Relaxed point defects in Sr2HfO4 (P42/ncm)

Each is one defect in a periodic cell, named by the atoms that it adds and removes. Nearby atoms may have rearranged, and its site needn't be the most stable one. Unless it was free, the lattice is the bulk crystal's, which may come from another functional.

Ti in place of one Hf atom (Hf15O64Sr32Ti, charge -2), loosely relaxed in r2SCAN:
112
Lattice="11.6418 0 0 0 11.6418 0 0 0 12.5753" pbc="T T T"
Hf 8.732 0.005 0.008
O 4.364 1.464 -0.001
O 10.183 1.464 0
Hf 5.823 2.915 0.006
O 7.277 4.373 0.009
Hf 2.91 5.829 0.007
Hf 8.733 5.826 0.004
O 4.366 7.283 0.01
O 10.186 7.283 0.008
Hf 0.001 8.738 0.008
Hf 5.821 8.739 0.003
O 7.279 10.191 0.006
O 4.368 4.373 0.324
O 10.19 4.373 0.314
O 4.369 10.196 0.311
O 10.189 10.194 0.323
Sr 0.092 0.092 1.87
Sr 5.911 0.083 1.885
Sr 2.821 2.829 1.868
Sr 8.655 2.828 1.872
Sr 0.082 5.913 1.885
Sr 5.907 5.909 1.871
Sr 2.82 8.667 1.872
Sr 8.651 8.661 1.869
O 2.656 0.256 2.045
O 0.249 2.656 2.044
O 8.506 0.254 2.062
O 6.066 2.662 2.057
O 2.659 6.076 2.057
O 8.488 6.074 2.055
O 0.247 8.51 2.062
O 6.063 8.492 2.055
O 3.132 3.132 4.249
O 8.994 3.152 4.233
O 11.408 5.534 4.239
O 5.552 5.561 4.232
O 3.146 8.999 4.234
O 8.995 8.999 4.209
O 5.523 11.415 4.24
O 11.491 11.498 4.269
Sr 11.586 2.914 4.478
Sr 5.728 2.982 4.463
Sr 2.975 5.729 4.461
Sr 8.833 5.723 4.454
Sr 5.721 8.842 4.455
Sr 11.587 8.923 4.5
Sr 2.904 11.588 4.478
Sr 8.916 11.589 4.5
O 7.273 1.459 5.971
O 1.457 7.274 5.971
O 7.276 7.277 5.961
O 1.463 1.466 6.075
Ti 0.001 0.008 6.305
Hf 5.821 0.006 6.29
O 4.38 1.472 6.323
O 10.188 1.463 6.296
Hf 2.894 2.9 6.321
Hf 8.751 2.894 6.29
O 1.462 4.382 6.322
O 7.275 4.368 6.285
Hf 0 5.826 6.288
Hf 5.822 5.827 6.286
O 4.368 7.286 6.284
O 10.18 7.271 6.261
Hf 2.888 8.758 6.293
Hf 8.748 8.754 6.259
O 1.452 10.191 6.303
O 7.26 10.18 6.265
O 10.183 10.192 6.516
O 4.367 4.377 6.609
O 10.181 4.379 6.61
O 4.368 10.192 6.613
Sr 2.734 0.074 8.085
Sr 8.718 0.072 8.101
Sr 0.067 2.745 8.084
Sr 5.918 2.814 8.128
Sr 2.808 5.923 8.129
Sr 8.663 5.923 8.119
Sr 0.064 8.721 8.101
Sr 5.918 8.669 8.118
O 0.156 0.169 8.312
O 6.108 0.237 8.345
O 8.485 2.664 8.349
O 0.23 6.112 8.344
O 6.084 6.089 8.343
O 2.656 8.484 8.349
O 8.51 8.514 8.331
O 2.663 2.67 8.376
O 5.58 3.17 10.53
O 11.388 3.152 10.518
O 3.164 5.585 10.53
O 8.977 5.58 10.526
O 5.576 8.982 10.525
O 11.389 8.992 10.532
O 3.149 11.396 10.517
O 8.987 11.396 10.532
Sr 2.993 2.999 10.718
Sr 8.814 2.992 10.711
Sr 5.743 5.749 10.711
Sr 11.56 5.742 10.7
Sr 2.987 8.822 10.709
Sr 8.817 8.822 10.712
Sr 5.737 11.568 10.701
Sr 11.553 11.559 10.708
O 1.454 1.46 12.25
O 7.276 1.46 12.269
O 1.454 7.281 12.267
O 7.274 7.28 12.267
Hf 2.909 0.006 12.569
Hf 0.001 2.914 12.57
O 1.458 4.37 12.573
O 1.46 10.189 12.573

Ti in place of one Hf atom (Hf15O64Sr32Ti, charge -1, atomic moments summing to 0.9 μB), loosely relaxed in r2SCAN:
112
Lattice="11.6418 0 0 0 11.6418 0 0 0 12.5753" pbc="T T T"
O 10.184 7.276 0.001
Hf -0.001 8.731 0.005
O 7.278 10.182 0.002
Hf 8.733 11.639 0.005
O 4.368 4.366 0.312
O 10.19 4.366 0.307
O 4.368 10.188 0.306
O 10.189 10.188 0.322
Sr 0.086 0.084 1.874
Sr 5.902 0.077 1.882
Sr 2.824 2.822 1.867
Sr 8.659 2.825 1.87
Sr 0.08 5.9 1.881
Sr 5.9 5.898 1.87
Sr 2.828 8.658 1.87
Sr 8.654 8.652 1.865
O 2.655 0.248 2.038
O 0.25 2.652 2.038
O 6.066 2.66 2.047
O 2.663 6.065 2.047
O 8.483 6.062 2.046
O 6.063 8.482 2.046
O 8.5 0.248 2.056
O 0.251 8.498 2.056
O 8.989 3.148 4.234
O 11.413 5.526 4.241
O 5.555 5.553 4.239
O 3.148 8.987 4.235
O 8.985 8.982 4.208
O 5.527 11.413 4.242
O 3.13 3.126 4.253
O 11.49 11.485 4.274
Sr 5.727 2.974 4.437
Sr 2.976 5.725 4.437
Sr 8.832 5.718 4.429
Sr 5.72 8.831 4.429
Sr 11.587 2.902 4.456
Sr 11.581 8.908 4.473
Sr 2.904 11.584 4.456
Sr 8.912 11.578 4.472
O 7.272 1.454 5.96
O 1.458 7.268 5.961
O 7.275 7.271 5.955
O 1.466 1.461 6.06
O 10.174 7.257 6.25
O 7.258 10.17 6.248
O 4.385 1.468 6.321
O 10.184 1.458 6.283
Hf 2.894 2.893 6.319
Hf 8.753 2.888 6.284
O 1.468 4.38 6.319
O 7.277 4.36 6.286
Hf 0 5.819 6.285
Hf 5.821 5.819 6.285
O 4.365 7.278 6.284
Hf 8.748 8.745 6.252
Hf 2.89 8.751 6.285
O 1.458 10.18 6.285
Ti 0.001 11.64 6.285
Hf 5.821 11.64 6.286
O 10.176 10.175 6.51
O 4.366 4.367 6.615
O 10.184 4.37 6.609
O 4.37 10.184 6.61
Sr 2.73 0.058 8.097
Sr 8.74 0.053 8.114
Sr 0.06 2.729 8.096
Sr 5.922 2.811 8.141
Sr 2.811 5.919 8.14
Sr 8.667 5.912 8.132
Sr 0.055 8.738 8.113
Sr 5.914 8.667 8.132
O 0.152 0.151 8.297
O 6.116 0.228 8.329
O 8.494 2.65 8.335
O 0.229 6.113 8.329
O 6.088 6.087 8.332
O 2.653 8.49 8.336
O 8.511 8.51 8.317
O 2.656 2.654 8.363
O 11.392 3.138 10.514
O 5.58 3.155 10.524
O 3.158 5.579 10.524
O 8.979 5.574 10.523
O 5.576 8.977 10.523
O 11.393 8.984 10.532
O 3.141 11.392 10.514
O 8.987 11.391 10.532
Sr 2.989 2.988 10.705
Sr 8.816 2.981 10.7
Sr 5.741 5.738 10.7
Sr 11.562 5.735 10.688
Sr 2.984 8.815 10.7
Sr 8.819 8.817 10.703
Sr 5.739 11.559 10.688
Sr 11.555 11.552 10.696
O 1.452 1.45 12.249
O 7.274 1.45 12.264
O 1.452 7.272 12.263
O 7.274 7.273 12.258
O 4.363 1.456 12.567
O 10.184 1.456 12.573
Hf 0.001 2.908 12.566
Hf 5.822 2.908 12.574
O 1.458 4.362 12.568
O 7.277 4.363 12.573
Hf 2.91 5.82 12.573
Hf 8.733 5.818 12.573
O 4.365 7.275 12.571
Hf 5.82 8.731 12.572
O 1.458 10.182 12.572
Hf 2.909 11.64 12.566

Ti in place of one Hf atom (Hf15O64Sr32Ti, charge +1, atomic moments summing to 0.9 μB), relaxed in r2SCAN:
112
Lattice="11.6418 0 0 0 11.6418 0 0 0 12.5753" pbc="T T T"
Hf 8.73 0 0
Hf 2.911 5.82 0.001
Hf 0 8.731 -0.001
O 7.28 10.183 -0.001
O 4.367 4.365 0.305
O 10.191 4.365 0.303
O 4.366 10.187 0.303
O 10.189 10.188 0.312
Sr 0.083 0.077 1.861
Sr 5.905 0.079 1.868
Sr 2.827 2.821 1.859
Sr 8.655 2.826 1.861
Sr 0.082 5.905 1.869
Sr 5.901 5.898 1.872
Sr 2.828 8.656 1.863
Sr 8.651 8.651 1.861
O 2.647 0.244 2.04
O 0.247 2.644 2.042
O 6.062 2.663 2.049
O 2.665 6.062 2.049
O 8.491 6.06 2.046
O 6.062 8.488 2.047
O 8.509 0.243 2.052
O 0.244 8.509 2.05
O 9.011 3.123 4.242
O 5.547 5.544 4.249
O 11.413 5.537 4.243
O 3.123 9.013 4.244
O 9.021 9.015 4.216
O 5.536 11.413 4.243
O 3.093 3.091 4.27
O 11.486 11.481 4.323
Sr 11.591 2.937 4.437
Sr 5.724 2.966 4.433
Sr 2.969 5.723 4.432
Sr 8.829 5.709 4.419
Sr 5.713 8.827 4.42
Sr 11.602 8.856 4.444
Sr 2.938 11.591 4.433
Sr 8.861 11.595 4.442
O 7.284 7.279 5.949
O 7.286 1.448 5.964
O 1.452 7.282 5.966
O 1.412 1.408 6.079
O 10.184 7.276 6.248
Hf 8.735 8.734 6.239
O 7.276 10.18 6.245
Ti 0.002 0 6.281
O 10.233 1.408 6.28
O 4.365 1.457 6.325
Hf 2.906 2.903 6.331
Hf 8.75 2.891 6.284
O 1.457 4.361 6.322
O 7.285 4.351 6.287
Hf 0 5.819 6.286
Hf 5.821 5.819 6.285
O 4.357 7.286 6.284
Hf 2.893 8.747 6.284
O 1.409 10.229 6.285
Hf 5.822 11.64 6.285
O 10.228 10.227 6.489
O 4.357 4.358 6.622
O 10.19 4.357 6.605
O 4.357 10.19 6.606
Sr 2.778 0.044 8.128
Sr 8.705 0.051 8.136
Sr 0.041 2.778 8.125
Sr 8.671 5.918 8.138
Sr 0.054 8.701 8.133
Sr 5.92 8.668 8.137
O 0.15 0.149 8.246
Sr 5.932 2.809 8.152
Sr 2.812 5.933 8.151
O 6.106 0.225 8.326
O 8.522 2.628 8.325
O 0.229 6.101 8.327
O 6.094 6.091 8.322
O 2.633 8.52 8.327
O 8.55 8.548 8.301
O 2.619 2.622 8.353
O 11.397 3.131 10.52
O 5.579 3.154 10.524
O 3.152 5.577 10.525
O 8.979 5.574 10.521
O 5.579 8.976 10.521
O 11.395 8.995 10.528
O 3.135 11.392 10.518
O 8.998 11.392 10.531
Sr 2.989 2.984 10.708
Sr 8.813 2.98 10.707
Sr 5.742 5.743 10.699
Sr 11.562 5.735 10.701
Sr 2.985 8.81 10.709
Sr 8.814 8.815 10.711
Sr 5.74 11.562 10.702
Sr 11.563 11.562 10.711
O 1.452 1.45 12.259
O 7.276 1.451 12.267
O 1.451 7.274 12.269
O 7.276 7.274 12.265
O 4.362 1.456 12.57
O 10.188 1.452 12.574
Hf 0 2.908 12.571
Hf 5.823 2.907 12.573
O 1.457 4.36 12.572
O 7.276 4.364 12.572
Hf 8.731 5.819 12.57
O 4.365 7.275 12.573
O 10.185 7.279 12.573
Hf 5.82 8.73 12.572
O 1.454 10.186 12.572
Hf 2.911 11.638 12.57

Sc in place of one Hf atom (Hf15O64ScSr32, charge -1), loosely relaxed in r2SCAN:
112
Lattice="11.6418 0 0 0 11.6418 0 0 0 12.5753" pbc="T T T"
O 10.185 7.274 0.001
Hf 0.001 8.726 0.003
O 7.275 10.183 0.003
Hf 8.728 11.64 0.003
O 4.367 4.365 0.314
O 10.186 4.365 0.316
O 4.366 10.184 0.314
O 10.184 10.182 0.318
Sr 0.089 0.087 1.852
Sr 5.897 0.08 1.879
Sr 2.83 2.828 1.867
Sr 8.649 2.827 1.867
Sr 0.085 5.895 1.878
Sr 5.902 5.898 1.867
Sr 2.828 8.648 1.868
Sr 8.649 8.648 1.866
O 8.48 0.249 2.048
O 2.672 0.251 2.038
O 0.252 2.669 2.039
O 6.065 2.66 2.045
O 2.666 6.066 2.045
O 8.48 6.067 2.044
O 0.251 8.477 2.047
O 6.064 8.48 2.043
O 3.168 3.164 4.235
O 8.971 3.17 4.23
O 11.396 5.545 4.24
O 5.567 5.567 4.234
O 3.168 8.97 4.233
O 8.97 8.963 4.226
O 5.541 11.395 4.24
O 11.41 11.401 4.18
Sr 11.567 2.934 4.444
Sr 5.742 2.986 4.432
Sr 2.987 5.739 4.433
Sr 8.818 5.739 4.429
Sr 5.741 8.816 4.43
Sr 11.569 8.877 4.442
Sr 2.933 11.564 4.442
Sr 8.882 11.562 4.442
O 1.486 1.475 5.993
O 7.276 1.452 5.961
O 1.458 7.27 5.965
O 7.27 7.266 5.965
O 4.384 1.469 6.299
O 10.17 1.472 6.277
Hf 2.907 2.906 6.29
Hf 8.738 2.902 6.282
O 1.465 4.376 6.294
O 7.271 4.365 6.287
Hf 0.001 5.819 6.286
Hf 5.821 5.818 6.286
O 4.371 7.273 6.284
O 10.175 7.26 6.276
Hf 2.904 8.735 6.286
Hf 8.734 8.732 6.281
O 1.472 10.165 6.29
O 7.26 10.17 6.27
Sc 0.001 11.64 6.282
Hf 5.821 11.64 6.286
O 4.37 4.373 6.607
O 10.184 4.368 6.606
O 4.367 10.185 6.608
O 10.159 10.159 6.576
Sr 2.755 0.077 8.127
Sr 8.712 0.076 8.129
Sr 0.074 2.758 8.126
Sr 5.905 2.822 8.14
Sr 2.822 5.9 8.141
Sr 8.652 5.898 8.138
Sr 0.078 8.706 8.128
Sr 5.902 8.651 8.139
O 6.102 0.243 8.329
O 2.671 2.673 8.344
O 8.479 2.668 8.337
O 0.245 6.094 8.331
O 6.073 6.072 8.338
O 2.673 8.472 8.338
O 8.476 8.475 8.335
O 0.226 0.231 8.388
O 5.576 3.158 10.526
O 11.39 3.162 10.522
O 3.163 5.572 10.526
O 8.98 5.572 10.526
O 5.573 8.978 10.525
O 11.388 8.971 10.531
O 3.162 11.388 10.522
O 8.973 11.386 10.532
Sr 2.992 2.989 10.703
Sr 8.814 2.989 10.703
Sr 5.741 5.737 10.703
Sr 11.561 5.744 10.693
Sr 2.989 8.81 10.702
Sr 8.81 8.81 10.704
Sr 5.747 11.559 10.691
Sr 11.555 11.554 10.719
O 1.458 1.456 12.253
O 7.275 1.454 12.256
O 1.456 7.273 12.255
O 7.274 7.273 12.256
O 4.366 1.454 12.567
O 10.18 1.46 12.573
Hf 0 2.912 12.567
Hf 5.821 2.907 12.573
O 1.457 4.365 12.568
O 7.275 4.364 12.572
Hf 2.909 5.819 12.572
Hf 8.732 5.818 12.573
O 4.366 7.274 12.572
Hf 5.821 8.731 12.571
O 1.462 10.179 12.573
Hf 2.913 11.641 12.567

Sc in place of one Hf atom (Hf15O64ScSr32, charge +1), loosely relaxed in r2SCAN:
112
Lattice="11.6418 0 0 0 11.6418 0 0 0 12.5753" pbc="T T T"
Hf 2.916 0.002 0.002
O 4.363 1.462 0.026
Hf 5.823 2.918 0.005
O 1.463 4.36 0.005
Hf 2.912 5.835 0.022
O 4.369 7.281 -0.001
O 10.177 7.279 0.008
Hf 5.814 8.735 0.005
O 10.217 10.214 0.244
O 10.194 4.365 0.274
O 4.363 10.191 0.334
O 4.367 4.373 0.35
Sr 5.923 0.082 1.846
Sr 2.814 2.819 1.834
Sr 8.67 8.654 1.849
Sr 0.062 0.089 1.85
Sr 8.678 2.815 1.865
Sr 0.062 5.904 1.855
Sr 5.916 5.917 1.85
Sr 2.773 8.71 1.923
O 2.634 0.244 2.037
O 8.514 0.221 2.013
O 6.114 2.648 2.042
O 0.232 2.665 2.028
O 8.506 6.045 2.049
O 0.208 8.508 2.039
O 2.643 6.122 2.063
O 6.07 8.516 2.056
O 3.131 3.107 4.213
O 5.565 5.54 4.197
O 11.394 5.582 4.226
O 8.904 8.995 4.24
O 5.574 11.397 4.218
O 11.379 11.438 4.231
O 9.041 3.014 4.273
Sr 2.954 0.046 4.411
Sr 5.74 2.989 4.401
Sr 11.586 2.992 4.405
Sr 2.982 5.688 4.412
Sr 8.815 5.73 4.428
Sr 5.881 8.835 4.431
Sr 11.595 8.852 4.41
O 2.634 9.23 4.366
Sr 8.801 11.564 4.392
O 7.318 1.412 5.997
O 1.443 1.492 6.038
O 7.269 7.272 5.958
O 1.401 7.335 6.052
O 4.357 7.329 6.08
Hf 5.827 0.011 6.24
Sc 11.555 0.079 6.194
O 4.391 1.493 6.248
O 1.459 4.392 6.216
O 7.261 4.365 6.215
Hf 5.819 5.821 6.227
Hf 2.895 2.915 6.269
Hf 8.735 2.912 6.324
Hf 11.636 5.847 6.25
O 10.177 7.282 6.305
Hf 2.939 8.707 6.336
Hf 8.748 8.754 6.302
O 7.238 10.174 6.309
O 4.337 4.403 6.543
O 4.355 10.189 6.546
O 10.222 1.514 6.644
O 10.152 4.405 6.566
O 10.134 10.217 6.617
O 1.417 10.316 6.77
O 0.862 10.932 8.047
Sr 8.542 0.097 8.127
Sr 0.112 3.1 8.115
Sr 8.606 5.89 8.142
Sr 3.148 0.167 8.181
Sr 5.859 2.897 8.154
Sr 2.859 5.838 8.173
Sr 0.043 8.55 8.163
Sr 5.902 8.647 8.159
O 5.93 0.252 8.323
O 2.697 2.729 8.337
O 0.252 5.879 8.331
O 5.971 6.071 8.285
O 2.776 8.37 8.337
O 8.45 8.463 8.337
O 8.349 2.781 8.353
O 11.406 3.127 10.497
O 5.543 3.175 10.54
O 8.968 5.609 10.519
O 11.381 8.946 10.519
O 5.576 8.979 10.531
O 3.194 11.409 10.541
O 9.044 11.418 10.478
O 3.162 5.575 10.553
Sr 2.986 3.009 10.734
Sr 8.803 3.008 10.704
Sr 11.553 5.736 10.731
Sr 5.731 5.756 10.706
Sr 2.998 8.806 10.707
Sr 8.799 8.792 10.705
Sr 11.589 11.482 10.745
Sr 5.745 11.564 10.733
O 1.44 1.433 12.234
O 7.278 1.452 12.233
O 1.447 7.273 12.262
O 7.271 7.278 12.288
Hf 8.734 0.005 12.54
O 1.449 10.185 12.538
O 7.286 10.188 12.534
O 10.197 1.446 12.551
Hf 0.001 2.904 12.554
O 7.277 4.367 12.562
Hf 8.726 5.818 12.571
Hf 11.638 8.712 12.568

Sc in place of one Hf atom (Hf15O64ScSr32, atomic moments summing to 0.9 μB), relaxed in r2SCAN:
112
Lattice="11.6418 0 0 0 11.6418 0 0 0 12.5753" pbc="T T T"
O 10.181 7.278 0
Hf -0.001 8.724 -0.001
O 7.278 10.18 0
O 4.365 4.364 0.305
O 10.186 4.366 0.308
O 4.365 10.187 0.305
O 10.19 10.189 0.309
Sr 0.092 0.094 1.825
Sr 5.893 0.08 1.869
Sr 2.833 2.829 1.859
Sr 8.65 2.828 1.858
Sr 0.081 5.896 1.869
Sr 5.894 5.9 1.866
Sr 2.832 8.644 1.857
Sr 8.653 8.649 1.857
O 2.665 0.248 2.038
O 8.486 0.245 2.049
O 0.25 2.666 2.038
O 6.065 2.661 2.04
O 2.661 6.06 2.04
O 8.477 6.067 2.044
O 0.248 8.488 2.048
O 6.065 8.487 2.045
O 3.155 3.157 4.241
O 8.972 3.153 4.232
O 11.404 5.549 4.237
O 5.555 5.552 4.239
O 3.146 8.98 4.232
O 8.993 8.997 4.228
O 5.548 11.403 4.238
O 11.411 11.407 4.184
Sr 5.741 2.976 4.422
Sr 11.564 2.957 4.431
Sr 2.981 5.743 4.421
Sr 8.824 5.727 4.421
Sr 5.723 8.821 4.423
Sr 11.582 8.838 4.444
Sr 2.961 11.568 4.432
Sr 8.844 11.58 4.444
O 7.275 7.269 5.94
O 1.474 1.472 5.987
O 7.274 1.452 5.965
O 1.459 7.27 5.967
Hf 5.818 -0.001 6.283
O 4.379 1.469 6.304
O 10.179 1.468 6.28
Hf 2.91 2.91 6.286
Hf 8.734 2.904 6.283
O 1.463 4.375 6.299
O 7.268 4.362 6.284
Hf 5.819 5.819 6.283
Hf 11.64 5.821 6.283
O 4.37 7.277 6.28
O 10.176 7.268 6.265
Hf 2.906 8.734 6.282
Hf 8.728 8.728 6.279
O 1.462 10.17 6.283
O 7.256 10.168 6.259
Sc -0.001 11.64 6.279
O 4.362 4.372 6.627
O 10.181 4.371 6.598
O 4.362 10.187 6.601
O 10.16 10.172 6.576
Sr 2.794 0.059 8.118
Sr 8.681 0.076 8.134
Sr 0.055 2.795 8.121
Sr 5.913 2.815 8.141
Sr 2.816 5.917 8.143
Sr 8.659 5.896 8.142
Sr 0.072 8.681 8.13
Sr 5.894 8.661 8.142
O 6.094 0.234 8.328
O 2.64 2.645 8.337
O 8.489 2.663 8.335
O 0.237 6.088 8.328
O 6.085 6.087 8.327
O 2.662 8.491 8.333
O 8.481 8.486 8.325
O 0.225 0.223 8.379
O 5.575 3.154 10.519
O 11.392 3.151 10.516
O 3.157 5.569 10.519
O 8.976 5.574 10.524
O 5.575 8.979 10.524
O 11.393 8.974 10.526
O 3.148 11.39 10.515
O 8.974 11.39 10.527
Sr 2.987 2.986 10.707
Sr 8.81 2.991 10.708
Sr 5.739 5.74 10.699
Sr 11.556 5.744 10.696
Sr 2.991 8.808 10.708
Sr 8.811 8.807 10.707
Sr 11.545 11.546 10.74
Sr 5.74 11.56 10.695
O 1.448 1.448 12.257
O 7.273 1.451 12.26
O 1.452 7.272 12.258
O 7.273 7.273 12.259
O 4.36 1.457 12.561
O 10.181 1.457 12.57
Hf 5.818 2.909 12.569
Hf 11.639 2.913 12.566
O 1.458 4.36 12.563
O 7.274 4.363 12.57
Hf 2.911 5.82 12.568
Hf 8.729 5.819 12.573
O 4.365 7.274 12.569
Hf 5.819 8.727 12.571
O 1.457 10.181 12.57
Hf 2.913 11.64 12.567
Hf 8.726 11.64 12.574

N in place of one O atom (Hf16NO63Sr32, charge +1), loosely relaxed in r2SCAN:
112
Lattice="11.6418 0 0 0 11.6418 0 0 0 12.5753" pbc="T T T"
Hf 5.798 8.722 0.007
Hf 11.634 8.735 0.039
O 7.222 10.211 0.043
Hf 5.792 2.895 0.081
O 10.177 4.348 0.264
O 4.395 4.418 0.273
O 4.252 10.085 0.304
O 10.134 10.151 0.26
O 1.399 10.254 0.434
N 4.225 1.422 0.454
O 3.58 0.818 1.726
Sr 11.415 0.106 1.841
Sr 5.972 0.062 1.875
Sr 8.68 2.87 1.869
Sr 2.789 3.127 1.884
Sr 0.009 5.866 1.869
Sr 5.921 5.872 1.864
Sr 2.812 8.52 1.857
Sr 8.664 8.611 1.859
O 8.679 0.253 2.048
O 0.215 2.651 2.028
O 2.639 5.944 2.042
O 8.517 6.015 2.013
O 6.072 8.455 2.045
O 6.188 2.797 2.088
O 0.115 8.357 2.073
O 11.391 5.529 4.248
O 5.57 5.573 4.241
O 8.93 8.98 4.237
O 3.139 9.065 4.192
O 5.61 11.377 4.241
O 11.411 11.392 4.216
O 3.141 3.175 4.26
O 8.991 3.161 4.252
Sr 5.749 2.997 4.442
Sr 11.559 2.976 4.435
Sr 8.808 5.732 4.43
Sr 5.763 8.795 4.421
Sr 11.536 8.8 4.43
Sr 3.081 11.629 4.415
Sr 2.986 5.73 4.452
Sr 8.797 11.56 4.454
O 1.46 7.277 5.943
O 1.475 1.434 5.957
O 7.279 1.45 5.982
O 7.273 7.27 6.004
O 4.362 7.282 6.241
Hf 2.909 8.739 6.246
O 4.356 1.436 6.258
O 10.192 1.458 6.286
Hf 2.908 2.911 6.3
Hf 8.727 2.915 6.297
O 1.452 4.361 6.319
O 7.273 4.367 6.281
Hf 5.818 5.815 6.289
Hf 11.637 5.821 6.291
O 10.188 7.276 6.26
Hf 8.733 8.723 6.292
O 1.457 10.19 6.289
O 7.276 10.18 6.319
Hf 0.004 11.639 6.268
Hf 5.834 11.637 6.292
O 4.364 4.357 6.61
O 10.181 4.37 6.628
O 4.35 10.205 6.556
O 10.185 10.188 6.577
Sr 2.824 0.058 8.123
Sr 8.642 0.076 8.124
Sr 0.075 2.824 8.124
Sr 2.835 5.912 8.117
Sr 8.639 5.899 8.137
Sr 5.903 8.648 8.138
Sr 5.863 2.803 8.183
Sr 0.1 8.677 8.152
O 0.24 0.244 8.322
O 6.05 0.239 8.334
O 2.661 2.624 8.339
O 8.45 2.655 8.344
O 0.258 6.114 8.334
O 2.694 8.492 8.3
O 8.515 8.479 8.346
O 6.035 6.051 8.351
O 11.417 3.137 10.5
O 3.141 5.597 10.502
O 8.992 5.557 10.493
O 5.58 8.972 10.526
O 3.15 11.368 10.53
O 8.912 11.38 10.509
O 5.397 2.84 10.616
O 11.56 9.071 10.568
Sr 2.896 2.985 10.708
Sr 8.81 2.984 10.712
Sr 5.727 5.737 10.739
Sr 11.561 5.729 10.697
Sr 3.019 8.713 10.664
Sr 8.808 8.8 10.719
Sr 5.782 11.582 10.698
Sr 11.478 11.598 10.674
O 7.279 7.278 12.249
O 1.382 1.371 12.256
O 7.25 1.437 12.327
O 1.496 7.327 12.3
O 10.153 1.456 12.493
Hf 11.629 2.891 12.549
O 1.449 4.35 12.521
O 7.247 4.357 12.466
Hf 2.901 5.822 12.542
Hf 8.723 5.811 12.528
O 10.193 7.27 12.484
Hf 2.854 11.574 12.47
O 4.371 7.244 12.563
Hf 8.69 11.64 12.55

N in place of one O atom (Hf16NO63Sr32, charge +3, atomic moments summing to 1.4 μB), loosely relaxed in r2SCAN:
112
Lattice="11.6418 0 0 0 11.6418 0 0 0 12.5753" pbc="T T T"
O 10.199 1.443 0.03
O 4.348 1.462 0.03
Hf 11.627 2.918 0.037
O 1.462 4.348 0.031
O 1.444 10.198 0.031
Hf 2.919 11.628 0.038
O 4.354 4.353 0.275
O 10.179 4.369 0.333
O 4.369 10.179 0.333
O 10.2 10.2 0.276
Sr 0.078 0.083 1.849
Sr 5.898 0.086 1.824
Sr 2.834 2.829 1.843
Sr 8.645 2.825 1.822
Sr 0.08 5.903 1.824
Sr 5.887 5.893 1.848
Sr 2.831 8.64 1.822
Sr 8.658 8.652 1.847
O 8.46 0.221 2.027
O 6.08 2.693 2.023
O 2.688 6.076 2.023
O 8.471 6.063 2.04
O 0.226 8.464 2.027
O 6.068 8.476 2.04
O 2.659 0.25 2.078
O 0.253 2.662 2.078
O 8.924 3.075 4.226
O 3.262 3.265 4.207
O 11.489 5.619 4.228
O 3.071 8.928 4.226
O 11.299 11.297 4.219
O 5.623 11.485 4.228
O 5.57 5.565 4.275
O 8.984 8.988 4.27
Sr 5.848 2.999 4.37
Sr 11.487 3.058 4.385
Sr 8.772 5.784 4.421
Sr 3.006 5.854 4.368
Sr 11.552 8.71 4.369
Sr 5.778 8.765 4.421
Sr 3.063 11.493 4.385
Sr 8.715 11.558 4.371
O 1.461 1.461 5.682
Hf 2.897 2.896 6.05
O 7.279 7.279 6.027
Hf 0.024 0.025 6.07
O 7.276 1.458 6.065
O 1.458 7.276 6.064
Hf 8.717 2.917 6.26
O 7.22 4.316 6.285
Hf 5.798 5.798 6.323
Hf 11.637 5.845 6.257
O 4.316 7.22 6.286
O 10.243 7.337 6.279
Hf 2.918 8.716 6.26
Hf 8.761 8.76 6.319
O 7.337 10.243 6.278
Hf 5.844 11.638 6.256
O 4.27 1.413 6.411
O 10.284 1.506 6.396
O 1.413 4.27 6.409
O 10.08 4.477 6.446
O 4.477 10.08 6.446
O 1.505 10.283 6.394
O 4.286 4.286 6.757
O 10.27 10.27 6.755
Sr 8.589 0.083 8.143
Sr 5.97 2.83 8.139
Sr 2.833 5.972 8.14
Sr 0.08 8.587 8.144
Sr 11.303 3.271 8.207
Sr 8.625 5.937 8.17
Sr 5.933 8.62 8.17
Sr 3.272 11.304 8.207
O 5.95 0.157 8.339
O 8.597 2.754 8.337
O 0.16 5.948 8.339
O 6.062 6.058 8.343
O 8.495 8.498 8.34
O 2.752 8.598 8.337
N 1.014 1.014 8.499
O 1.911 1.911 8.544
O 5.496 3.088 10.49
O 3.086 5.494 10.491
O 9.007 5.547 10.517
O 5.55 9.009 10.517
O 11.453 9.041 10.499
O 9.039 11.451 10.498
O 11.39 3.168 10.566
O 3.167 11.388 10.566
Sr 5.715 5.718 10.716
Sr 8.832 8.829 10.717
Sr 2.957 2.955 10.836
Sr 8.803 2.981 10.766
Sr 11.564 5.759 10.77
Sr 2.984 8.801 10.765
Sr 5.757 11.567 10.771
Sr 11.57 11.571 10.852
O 7.273 7.273 12.237
O 1.45 1.45 12.29
O 7.273 1.453 12.255
O 1.453 7.273 12.255
O 7.261 4.366 12.514
O 4.365 7.261 12.514
O 10.18 7.285 12.527
O 7.286 10.18 12.528
Hf 5.814 2.909 12.557
Hf 2.91 5.815 12.557
Hf 8.719 5.827 12.555
Hf 5.827 8.718 12.554
Hf 11.639 8.728 12.566
Hf 8.729 11.64 12.566
